Relaxed surfaces of Sc2Ir2O7 (Fd-3m)

Miller indices refer to the conventional cell with roughly a = 10.0 Å. A slab's termination, or an adsorbate's site, needn't be the most stable one. Unless it was free, the lattice is the bulk crystal's, which may come from another functional.

A (111) slab with C added as an adsorbate (1 C, 8 Ir, 28 O and 8 Sc atoms, net moment 6.9 μB), relaxed in RPBE with the first 30 atoms held:
45
Lattice="7.0759 0 0 -3.538 6.1279 0 0 0 25.0105" pbc="T T F"
O -1.769 3.331 6.139
O -3.307 5.995 6.139
O -0.231 5.995 6.139
O 1.769 3.064 6.599
Ir -1.769 5.107 6.871
Sc 0.063 2.079 7.237
Sc 3.475 2.079 7.237
Sc 1.769 5.034 7.237
O 5.307 1.021 7.874
O 1.769 0.743 7.985
O -0.241 4.224 7.985
O 3.779 4.224 7.985
O 0.219 2.169 9.447
O 3.319 2.169 9.447
O 1.769 4.853 9.447
Ir 1.769 1.021 9.99
Sc 5.307 1.021 9.99
Ir 0 4.085 9.99
Ir 3.538 4.085 9.99
O -1.769 3.317 10.533
O -3.319 6.001 10.533
O -0.219 6.001 10.533
O 1.769 1.275 11.977
O 0.219 3.959 11.977
O 3.319 3.959 11.977
O 5.307 1.021 12.157
Sc 0 0 12.879
Sc 3.538 0 12.879
Sc -1.769 3.064 12.879
Ir 1.769 3.064 12.879
O -1.769 5.148 13.582
O 0.266 2.142 13.818
O 3.272 2.142 13.818
O 1.769 4.835 13.76
O 5.307 2.899 15.037
O 3.774 0.02 15.185
O 6.84 0.02 15.185
Sc -1.769 5.313 15.649
Ir 1.769 4.861 15.723
Ir -0.173 1.962 15.908
Ir 3.711 1.962 15.908
O 1.769 1.118 16.409
O 0.238 3.873 16.4
O 3.3 3.873 16.4
C 5.307 1.706 16.898

A (111) slab with C added as an adsorbate (1 C, 8 Ir, 28 O and 8 Sc atoms, net moment 5.3 μB), relaxed in RPBE with the first 30 atoms held:
45
Lattice="7.0759 0 0 -3.538 6.1279 0 0 0 25.0105" pbc="T T F"
O -1.769 3.331 6.139
O -3.307 5.995 6.139
O -0.231 5.995 6.139
O 1.769 3.064 6.599
Ir -1.769 5.107 6.871
Sc 0.063 2.079 7.237
Sc 3.475 2.079 7.237
Sc 1.769 5.034 7.237
O 5.307 1.021 7.874
O 1.769 0.743 7.985
O -0.241 4.224 7.985
O 3.779 4.224 7.985
O 0.219 2.169 9.447
O 3.319 2.169 9.447
O 1.769 4.853 9.447
Ir 1.769 1.021 9.99
Sc 5.307 1.021 9.99
Ir 0 4.085 9.99
Ir 3.538 4.085 9.99
O -1.769 3.317 10.533
O -3.319 6.001 10.533
O -0.219 6.001 10.533
O 1.769 1.275 11.977
O 0.219 3.959 11.977
O 3.319 3.959 11.977
O 5.307 1.021 12.157
Sc 0 0 12.879
Sc 3.538 0 12.879
Sc -1.769 3.064 12.879
Ir 1.769 3.064 12.879
O -1.769 5.028 13.574
O 0.226 2.148 13.731
O 3.312 2.148 13.731
O 1.769 4.923 13.777
O -0.071 0.173 15.158
O 3.609 0.173 15.158
O 5.307 2.784 15.321
Sc -1.769 4.907 15.633
Ir 0.263 2.21 15.716
Ir 3.275 2.21 15.716
Ir 1.769 5.213 15.747
O 0.243 4.065 16.33
O 3.295 4.065 16.33
C 1.769 1.331 16.666
O 1.769 0.326 17.378

A (331) slab (20 Ir, 70 O and 20 Sc atoms, net moment 18.8 μB), relaxed in r2SCAN with the first 42 atoms held:
110
Lattice="6.9687 0 0 3.4843 15.1879 0 0 0 25.9072" pbc="T T F"
O 1.742 1.199 11.042
O 5.227 1.483 10.975
O 3.278 8.84 11.243
O 7.175 8.84 11.243
Sc 0 0 11.325
Sc 3.484 0 11.325
Ir 1.742 7.594 11.325
Sc 5.227 7.594 11.325
O 3.278 6.348 11.407
O 7.175 6.348 11.407
O 8.711 13.989 11.607
O 5.227 13.705 11.674
O 3.691 3.949 11.972
O 6.762 3.949 11.972
O 8.711 11.307 12.24
Sc 1.742 2.798 12.455
Ir 5.227 2.798 12.455
Ir 3.484 10.392 12.455
Ir 6.969 10.392 12.455
O 5.227 9.477 12.671
O 3.691 1.646 12.939
O 6.762 1.646 12.939
O 1.742 7.079 13.236
O 5.227 6.795 13.303
O 3.691 14.436 13.504
O 6.762 14.436 13.504
Sc 3.484 5.596 13.586
Sc 6.969 5.596 13.586
Ir 5.227 13.189 13.586
Sc 8.711 13.189 13.586
O 3.691 11.943 13.668
O 6.762 11.943 13.668
O 5.227 4.112 13.935
O 1.742 4.396 13.868
O 3.278 9.545 14.233
O 7.175 9.545 14.233
O 1.742 1.714 14.501
Ir 3.484 0.799 14.716
Ir 6.969 0.799 14.716
Sc 5.227 8.393 14.716
Ir 8.711 8.393 14.716
O 8.711 15.072 14.932
O 3.466 8.182 7.593
O 6.987 8.182 7.593
O 8.711 14.031 7.576
O 1.742 0.404 7.658
Ir 1.742 7.018 8.021
Ir 3.535 14.549 7.959
Ir 6.918 14.549 7.959
Sc 5.227 7.138 8.114
O 3.166 5.804 8.418
O 7.287 5.804 8.418
O 5.227 10.959 8.634
O 8.711 10.776 8.929
O 3.699 3.233 8.995
O 6.754 3.233 8.995
Ir 5.227 2.048 9.127
Sc 3.517 9.686 9.055
Sc 6.936 9.686 9.055
O 3.612 0.804 9.248
O 6.841 0.804 9.248
Sc 1.742 2.079 9.215
O 8.711 8.192 9.475
O 5.227 8.472 9.53
O 3.579 13.493 9.593
O 6.874 13.493 9.593
O 5.227 5.759 9.862
Ir 3.479 4.832 10.131
Ir 6.974 4.832 10.131
Ir 5.227 12.381 10.066
Sc 8.711 12.227 10.293
O 1.742 3.899 10.421
O 3.713 11.314 10.723
O 6.74 11.314 10.723
O 3.29 7.229 15.191
O 7.163 7.229 15.191
O 8.711 12.417 15.589
O 5.227 12.76 15.565
O 3.684 2.425 15.845
O 6.769 2.425 15.845
O 3.705 4.906 15.806
O 6.748 4.906 15.806
Sc 1.742 3.635 15.93
Ir 5.227 3.657 15.891
O 5.227 10.068 16.017
Sc 3.502 11.342 16.083
Sc 6.951 11.342 16.083
O 8.711 9.74 16.189
O 3.736 15.18 16.498
O 6.717 15.18 16.498
O 5.227 7.447 16.755
Ir 3.426 6.508 16.987
Ir 7.027 6.508 16.987
Sc 8.711 14.071 16.962
O 1.742 5.591 17.162
Ir 5.227 13.994 17.183
O 3.642 12.948 17.536
O 6.811 12.948 17.536
O 1.742 2.611 17.694
Sc 3.575 1.632 17.799
Sc 6.878 1.632 17.799
O 5.227 3.033 17.788
Sc 5.227 9.274 17.84
O 3.429 10.35 17.942
O 7.024 10.35 17.942
Ir 8.711 9.213 18.036
O 5.227 0.446 18.222
O 3.187 7.915 18.279
O 7.266 7.915 18.279
O 1.742 0.02 18.573

A (210) slab (20 Ir, 70 O and 20 Sc atoms, net moment 14.2 μB), relaxed in r2SCAN with the first 40 atoms held:
110
Lattice="9.8552 0 0 -4.9276 11.0184 0 0 0 25.7879" pbc="T T F"
O 3.696 8.525 10.886
O 6.159 8.133 11.017
Ir 0 1.102 11.306
Sc 4.928 1.102 11.306
Ir -2.464 6.611 11.306
Sc 2.464 6.611 11.306
O -1.232 5.089 11.596
O 1.232 4.697 11.727
O -3.988 10.468 11.857
O -1.232 10.468 11.857
O 1.524 10.468 11.857
O 6.159 5.219 11.988
O 3.696 4.828 12.118
Ir 2.464 3.306 12.408
Sc 7.391 3.306 12.408
Sc 0 8.815 12.408
Ir 4.928 8.815 12.408
O 1.232 1.783 12.698
O 8.623 1.392 12.829
O -1.524 7.162 12.959
O 1.232 7.162 12.959
O 3.988 7.162 12.959
O 3.696 1.914 13.09
O 6.159 1.522 13.22
Sc 2.464 0 13.51
Ir 7.391 0 13.51
Sc 0 5.509 13.51
Ir 4.928 5.509 13.51
O 3.696 9.496 13.8
O -3.696 9.105 13.931
O -1.232 3.856 14.061
O 1.524 3.856 14.061
O 5.868 3.856 14.061
O 1.232 9.627 14.192
O -1.232 9.235 14.322
Sc 0 2.204 14.612
Ir 4.928 2.204 14.612
Ir -2.464 7.713 14.612
Sc 2.464 7.713 14.612
O 6.159 6.191 14.902
O 5.344 0.12 6.334
O 1.77 1.393 7.47
O 8.55 1.408 7.659
O 1.363 7.188 7.657
O -1.359 6.805 7.992
Ir 0.095 10.863 7.955
Sc 9.808 0.077 8.239
O 3.653 3.704 8.335
Ir 7.433 5.348 8.289
Sc 2.326 5.38 8.32
O 6.284 3.812 8.485
O -0.827 9.337 8.488
O 3.52 9.369 8.506
O -1.111 4.108 8.615
O -3.725 9.391 8.677
Ir 2.497 2.171 8.935
O 1.323 3.721 8.895
Ir 0.101 7.631 8.963
Sc 7.577 2.217 9.066
O 3.758 0.608 9.319
Sc 4.876 7.983 9.29
O 6.196 0.336 9.366
O 6.308 6.168 9.535
O 3.654 6.119 9.597
O 1.294 0.809 9.826
O 0.941 6.041 9.784
O 8.6 0.411 10.022
Sc 4.86 4.209 9.979
Sc -2.447 9.893 10.108
Ir 2.485 9.905 10.111
Ir 0.001 4.358 10.22
O 1.275 8.382 10.362
O -1.148 7.948 10.562
O 3.374 2.709 10.698
O -0.959 2.738 10.753
O 6.121 2.708 10.84
O 1.185 0.594 15.021
O 3.657 5.794 15.01
O 8.314 0.54 15.121
O 3.887 0.574 15.201
O -1.229 6.309 15.468
Sc 7.36 4.568 15.578
O 1.237 5.945 15.609
Ir -0.122 9.932 15.724
Ir 2.455 4.438 15.81
Sc 4.963 9.916 15.869
O 0.913 8.296 16.042
O 3.705 2.89 16.055
O 6.237 2.462 16.216
O 3.708 8.156 16.26
O -3.294 8.283 16.399
Sc 2.369 1.156 16.61
O -0.918 2.12 16.616
O 1.243 2.995 16.558
Sc 4.901 6.491 16.567
Ir 7.41 0.912 16.798
Ir 0.111 6.823 17.042
O 6.222 5.001 17.223
O 1.069 10.669 17.159
O -3.644 10.575 17.314
O 3.628 5.019 17.419
O 3.614 10.467 17.445
Sc 4.978 3.574 17.515
Sc 2.245 8.936 17.535
Ir -2.029 9.508 17.518
Ir -0.32 3.617 17.58
O -1.075 8.036 17.971
O 3.468 0.186 18.087
O -0.469 5.303 18.067
O 1.533 7.301 18.303

A (110) slab (12 Ir, 42 O and 12 Sc atoms, net moment 10.3 μB), relaxed in r2SCAN with the first 22 atoms held:
66
Lattice="6.9687 0 0 0 9.8552 0 0 0 23.8172" pbc="T T F"
O 3.691 3.696 10.934
O 6.762 3.696 10.934
O 0.206 6.159 10.934
O 3.278 6.159 10.934
Sc 1.742 2.464 11.141
Ir 5.227 2.464 11.141
Ir 1.742 7.391 11.141
Sc 5.227 7.391 11.141
O 3.691 1.232 11.347
O 6.762 1.232 11.347
O 0.206 8.623 11.347
O 3.278 8.623 11.347
Ir 0 0 12.883
Ir 3.484 0 12.883
O 1.742 0.94 12.883
O 5.227 3.404 12.883
O 1.742 3.696 12.883
Sc 0 4.928 12.883
Sc 3.484 4.928 12.883
O 5.227 6.159 12.883
O 1.742 6.451 12.883
O 5.227 8.915 12.883
O 3.528 1.315 7.511
O 6.925 1.315 7.511
O 0.043 8.54 7.511
O 3.441 8.54 7.511
Ir 5.227 2.411 7.74
Ir 1.742 7.444 7.74
Sc 1.742 2.387 7.88
O 3.796 3.685 7.886
O 6.657 3.685 7.886
O 0.311 6.17 7.886
O 3.173 6.17 7.886
Sc 5.227 7.468 7.88
Sc 0 0 9.135
Sc 3.484 0 9.135
O 5.227 1.467 9.403
O 1.742 3.94 9.373
Ir 0 4.928 9.357
Ir 3.484 4.928 9.357
O 5.227 5.915 9.373
O 1.742 8.388 9.403
O 1.742 1.205 9.468
O 5.227 8.65 9.468
O 3.681 1.266 14.397
O 6.772 1.266 14.397
O 0.197 8.589 14.397
O 3.288 8.589 14.397
Sc 1.742 2.426 14.706
Ir 5.227 2.458 14.728
Ir 1.742 7.397 14.728
Sc 5.227 7.429 14.706
O 3.692 3.687 14.87
O 6.761 3.687 14.87
O 0.208 6.168 14.87
O 3.277 6.168 14.87
Sc 0 0 16.087
Sc 3.484 0 16.087
O 1.742 1.137 16.228
O 5.227 8.719 16.228
Ir 0 4.928 16.338
Ir 3.484 4.928 16.338
O 5.227 1.463 16.414
O 1.742 4.071 16.364
O 5.227 5.784 16.364
O 1.742 8.392 16.414

A (311) slab (16 Ir, 56 O and 16 Sc atoms, net moment 17.5 μB), relaxed in r2SCAN with the first 40 atoms held:
88
Lattice="6.9687 0 0 -3.4843 11.5562 0 0 0 28.9264" pbc="T T F"
O -0.206 4.016 11.819
O 3.691 4.016 11.819
O -1.742 9.856 12.171
O 0.206 11.37 12.562
O 3.278 11.37 12.562
O 1.742 5.778 12.65
O 5.227 5.654 12.914
Sc 1.742 3.677 13.021
Ir 5.227 3.677 13.021
Ir 0 9.455 13.021
Ir 3.484 9.455 13.021
O 5.227 1.7 13.129
O 1.742 1.576 13.393
O -0.206 7.541 13.481
O 3.691 7.541 13.481
O 1.742 9.054 13.872
O -0.206 3.338 14.224
O 3.691 3.338 14.224
Sc 0 1.051 14.507
Sc 3.484 1.051 14.507
Ir -1.742 6.829 14.507
Sc 1.742 6.829 14.507
O -0.206 10.319 14.791
O 3.691 10.319 14.791
O 1.742 4.603 15.143
O -0.206 6.117 15.534
O 3.691 6.117 15.534
O 5.227 0.525 15.621
O 1.742 0.401 15.885
Ir 0 4.202 15.993
Ir 3.484 4.202 15.993
Ir -1.742 9.98 15.993
Sc 1.742 9.98 15.993
O -1.742 8.004 16.1
O 1.742 7.879 16.364
O 0.206 2.288 16.452
O 3.278 2.288 16.452
O 5.227 3.801 16.843
O -0.206 9.642 17.195
O 3.691 9.642 17.195
O 1.742 11.303 7.594
Sc 0.236 10.817 8.676
Sc 3.248 10.817 8.676
O 0.139 8.798 8.83
O 3.345 8.798 8.83
O -1.742 10.697 9.428
O 5.227 3.212 9.514
Ir 1.742 8.479 10.018
Sc -1.742 8.679 9.983
O 1.742 10.477 10.105
O -0.08 0.82 10.19
O 3.565 0.82 10.19
O 1.742 6.625 10.183
Ir -0.176 2.714 10.398
Ir 3.661 2.714 10.398
O -1.742 6.723 10.544
O 1.742 2.539 11.058
O 0.204 8.482 11.274
O 3.281 8.482 11.274
Sc 1.742 0.363 11.483
Ir 5.227 0.429 11.479
Sc -0.061 6.364 11.64
Sc 3.545 6.364 11.64
Sc 5.227 1.454 17.36
Ir 1.742 1.591 17.512
Sc 0.03 7.327 17.491
Sc 3.454 7.327 17.491
O 0.287 5.17 17.707
O 3.197 5.17 17.707
O 1.742 10.858 17.988
O 0.138 0.851 18.451
O 3.346 0.851 18.451
O -1.742 6.863 18.708
O 1.742 2.918 18.852
Ir -0.017 10.536 18.882
Ir 3.501 10.536 18.882
Sc 5.227 4.873 18.984
O 1.742 6.751 18.985
Ir 1.742 4.769 19.105
O 0.185 8.574 19.307
O 3.299 8.574 19.307
O -1.742 10.235 19.804
O 0.063 4.69 20.048
O 3.421 4.69 20.048
Sc -1.742 8.202 20.297
Ir 1.742 7.902 20.568
O 0.237 7.758 21.578
O 3.247 7.758 21.578
